Relaxed structures: Cmcm LaRh(010) on Fm-3m NaCl(100)

5 cells of LaRh(010) on 5 of NaCl(100), with [102] along [01-3]; the film is strained by −1.0% and −4.2% in the plane and +4.2% along its normal. The learned potential PET-MAD placed the film on the substrate, for up to three pairs of terminations. DFT then relaxed up to 6 Å on each side of the interface, with the rest of the substrate held and the rest of the film rigid, and the same atoms of each slab alone.

The interface (35 Cl, 20 La, 35 Na and 20 Rh atoms), relaxed in r2SCAN+rVV10:
110
Lattice="3.9255 7.8509 0 -7.8509 3.9255 0 0 0 43.2" pbc="T T F"
Cl -1.96 1.96 7.098
Cl -5.885 5.886 7.098
Cl -1.96 5.886 7.098
Cl 1.966 5.886 7.098
Cl -1.96 9.811 7.098
Na -7.848 3.925 7.204
Na -3.922 3.925 7.204
Na 0.003 3.924 7.204
Na -3.922 7.85 7.204
Na 0.003 7.85 7.204
Na -1.952 1.968 9.912
Cl -7.848 3.925 9.943
Cl -3.923 3.925 9.943
Cl 0.002 3.925 9.943
Na -5.877 5.893 9.912
Na -1.952 5.893 9.912
Na 1.974 5.893 9.912
Cl -3.923 7.85 9.943
Cl 0.003 7.85 9.943
Na -1.952 9.819 9.912
Na 0 0 12.71
Cl -1.963 1.963 12.71
Na -3.926 3.925 12.71
Na 0 3.925 12.71
Cl -5.888 5.888 12.71
Cl -1.963 5.888 12.71
Cl 1.963 5.888 12.71
Na -3.925 7.851 12.71
Na 0 7.851 12.71
Cl -1.963 9.814 12.71
Cl 0 0 15.486
Na -1.963 1.963 15.486
Cl -3.926 3.925 15.486
Cl 0 3.925 15.486
Na -5.888 5.888 15.486
Na -1.963 5.888 15.486
Na 1.963 5.888 15.486
Cl -3.925 7.851 15.486
Cl 0 7.851 15.486
Na -1.963 9.814 15.486
Na 0 0 18.262
Cl -1.963 1.963 18.262
Na -3.926 3.925 18.262
Na 0 3.925 18.262
Cl -5.888 5.888 18.262
Cl -1.963 5.888 18.262
Cl 1.963 5.888 18.262
Na -3.925 7.851 18.262
Na 0 7.851 18.262
Cl -1.963 9.814 18.262
Cl 0.017 3.932 21.031
Na 1.959 5.893 20.979
Cl 0.003 7.832 21.041
Cl 3.906 7.847 21.031
Cl -3.936 7.872 21.037
Na -1.986 1.995 21.058
Cl -3.93 3.93 21.063
Na -5.875 5.86 21.052
Na -1.995 5.875 21.053
Na -1.932 9.829 21.052
Na 0.072 3.921 23.73
Na -3.926 7.934 23.743
Na 3.848 7.859 23.73
Cl 1.96 5.898 23.823
Na -0.016 7.774 23.764
Cl -1.942 2.061 23.866
Cl -5.933 5.803 23.871
Cl -2.059 5.918 23.859
Cl -1.869 9.787 23.859
Na -3.933 3.943 24.082
La 1.96 5.969 26.936
La -1.237 3.525 27.07
La -6.657 4.539 27.053
La -3.401 6.68 27.079
La -0.545 9.203 27.053
Rh -1.552 0.809 27.721
Rh 1.525 3.306 27.718
Rh -3.937 4.008 27.656
Rh -0.742 6.423 27.696
Rh -3.225 9.511 27.701
Rh -0.02 2.07 29.736
Rh -5.522 2.867 29.693
Rh -2.365 5.19 29.698
Rh 0.762 7.579 29.715
Rh -4.719 8.321 29.717
La 0.381 4.824 30.315
La 3.509 7.16 30.312
La -2.764 2.442 30.353
La -5.123 5.607 30.353
La -1.981 7.957 30.352
La -0.018 2.064 32.988
La -5.513 2.849 32.988
La -2.373 5.204 32.988
La 0.767 7.56 32.988
La -4.728 8.345 32.988
Rh -2.761 2.459 33.55
Rh 0.379 4.815 33.55
Rh -5.116 5.6 33.55
Rh 3.52 7.17 33.55
Rh -1.976 7.955 33.55
Rh -1.183 3.626 35.638
Rh -6.678 4.411 35.638
Rh 1.958 5.981 35.638
Rh -3.538 6.767 35.638
Rh -0.398 9.122 35.638
La -1.58 0.878 36.235
La 1.561 3.233 36.235
La -3.935 4.018 36.235
La -0.795 6.373 36.235
La -3.15 9.514 36.235

The strained slab of Cmcm LaRh(010) alone (20 La and 20 Rh atoms), relaxed in r2SCAN+rVV10:
40
Lattice="3.9255 7.8509 0 -7.8509 3.9255 0 0 0 22.4" pbc="T T F"
La -1.195 3.638 6.541
La -6.691 4.424 6.541
La 1.945 5.994 6.54
La -3.55 6.779 6.54
La -0.411 9.134 6.54
Rh -1.59 0.889 7.214
Rh 1.548 3.247 7.214
Rh -3.944 4.031 7.214
Rh -0.806 6.39 7.214
Rh -3.161 9.528 7.214
Rh -0.024 2.072 9.225
Rh -5.519 2.858 9.224
Rh -2.377 5.214 9.224
Rh 0.762 7.568 9.225
Rh -4.734 8.353 9.224
La -2.77 2.465 9.853
La 0.37 4.821 9.853
La -5.125 5.606 9.853
La 3.511 7.176 9.853
La -1.985 7.961 9.853
La -0.023 2.072 12.498
La -5.519 2.857 12.498
La -2.378 5.212 12.498
La 0.762 7.568 12.498
La -4.734 8.353 12.498
Rh -2.767 2.468 13.06
Rh 0.374 4.823 13.06
Rh -5.122 5.608 13.06
Rh 3.514 7.178 13.06
Rh -1.982 7.963 13.06
Rh -1.188 3.635 15.148
Rh -6.684 4.42 15.148
Rh 1.952 5.99 15.148
Rh -3.543 6.775 15.148
Rh -0.403 9.13 15.148
La -1.585 0.886 15.745
La 1.555 3.241 15.745
La -3.94 4.027 15.745
La -0.8 6.382 15.745
La -3.155 9.522 15.745
